Relaxed structures from a DFT study of the reaction RhCl(PF3)* → RhCl* + PF3* on Rh(111) precovered with 4.0 I per nm²

They can include metastable forms and reference structures, such as a clean host or a free molecule. Learned potentials proposed many of the starting structures, and made any amorphous part.

A slab (I4Rh64), relaxed in rev-vdW-DF2 with the first 32 atoms held:
68
Lattice="10.7803 0 0 -5.3901 9.336 0 0 0 25" pbc="T T F"
Rh 0 1.556 6
Rh 2.695 1.556 6
Rh 5.39 1.556 6
Rh 8.085 1.556 6
Rh -1.347 3.89 6
Rh 1.347 3.89 6
Rh 4.043 3.89 6
Rh 6.738 3.89 6
Rh -2.695 6.224 6
Rh 0 6.224 6
Rh 2.695 6.224 6
Rh 5.39 6.224 6
Rh -4.043 8.558 6
Rh -1.348 8.558 6
Rh 1.348 8.558 6
Rh 4.043 8.558 6
Rh 1.347 0.778 8.2
Rh 4.043 0.778 8.2
Rh 6.738 0.778 8.2
Rh 9.433 0.778 8.2
Rh 0 3.112 8.2
Rh 2.695 3.112 8.2
Rh 5.39 3.112 8.2
Rh 8.085 3.112 8.2
Rh -1.347 5.446 8.2
Rh 1.347 5.446 8.2
Rh 4.043 5.446 8.2
Rh 6.738 5.446 8.2
Rh -2.695 7.78 8.2
Rh 0 7.78 8.2
Rh 2.695 7.78 8.2
Rh 5.39 7.78 8.2
Rh 5.385 0.005 10.362
Rh 10.775 -0.001 10.361
Rh 1.342 2.327 10.367
Rh 4.048 2.34 10.373
Rh 6.742 2.334 10.394
Rh 9.426 2.338 10.379
Rh -0.01 4.673 10.36
Rh 2.695 4.666 10.362
Rh 5.387 4.668 10.362
Rh 8.077 4.666 10.375
Rh -1.355 7.006 10.376
Rh 1.346 7.004 10.381
Rh 4.049 7.01 10.381
Rh 6.738 6.993 10.387
Rh -2.698 9.331 10.362
Rh 2.688 9.335 10.376
Rh 2.669 1.569 12.511
Rh -1.342 3.869 12.544
Rh 1.365 3.881 12.516
Rh 0.043 6.218 12.542
Rh 2.681 6.228 12.514
Rh -4.035 8.562 12.525
Rh 0.047 1.572 12.552
Rh 5.377 1.569 12.552
Rh 8.071 1.579 12.551
Rh 4 3.887 12.566
Rh 6.729 3.885 12.572
Rh 5.381 6.249 12.569
Rh -2.72 6.257 12.556
Rh 1.348 8.539 12.571
Rh 4.043 8.523 12.556
Rh -1.384 8.576 12.559
I 5.344 0.03 14.736
I 9.496 0.77 14.71
I 5.319 4.67 14.737
I -1.301 5.417 14.708
